Relaxed structures from a DFT study of Ni31Si12 (P321)

They can include metastable forms and reference structures, such as a clean host or a free molecule. Learned potentials proposed many of the starting structures, and made any amorphous part.

A crystal (Ni31Si12), relaxed in rev-vdW-DF2:
{"group": "P321", "cell": {"a": 6.646, "c": 12.246}, "sites": [["Ni", "1b", 0, 0, 0.5], ["Ni", "2c", 0, 0, 0.0971], ["Ni", "2d", "1/3", "2/3", 0.073], ["Ni", "2d", "1/3", "2/3", 0.5669], ["Ni", "6g", 0.0346, 0.3578, 0.6949], ["Ni", "6g", 0.0378, 0.7027, 0.1977], ["Ni", "6g", 0.0619, 0.6923, 0.4036], ["Ni", "6g", 0.0789, 0.4118, 0.9046], ["Si", "2c", 0, 0, 0.2925], ["Si", "2d", "1/3", "2/3", 0.2754], ["Si", "2d", "1/3", "2/3", 0.774], ["Si", "3e", 0, 0.6811, 0], ["Si", "3f", 0, 0.3514, 0.5]]}
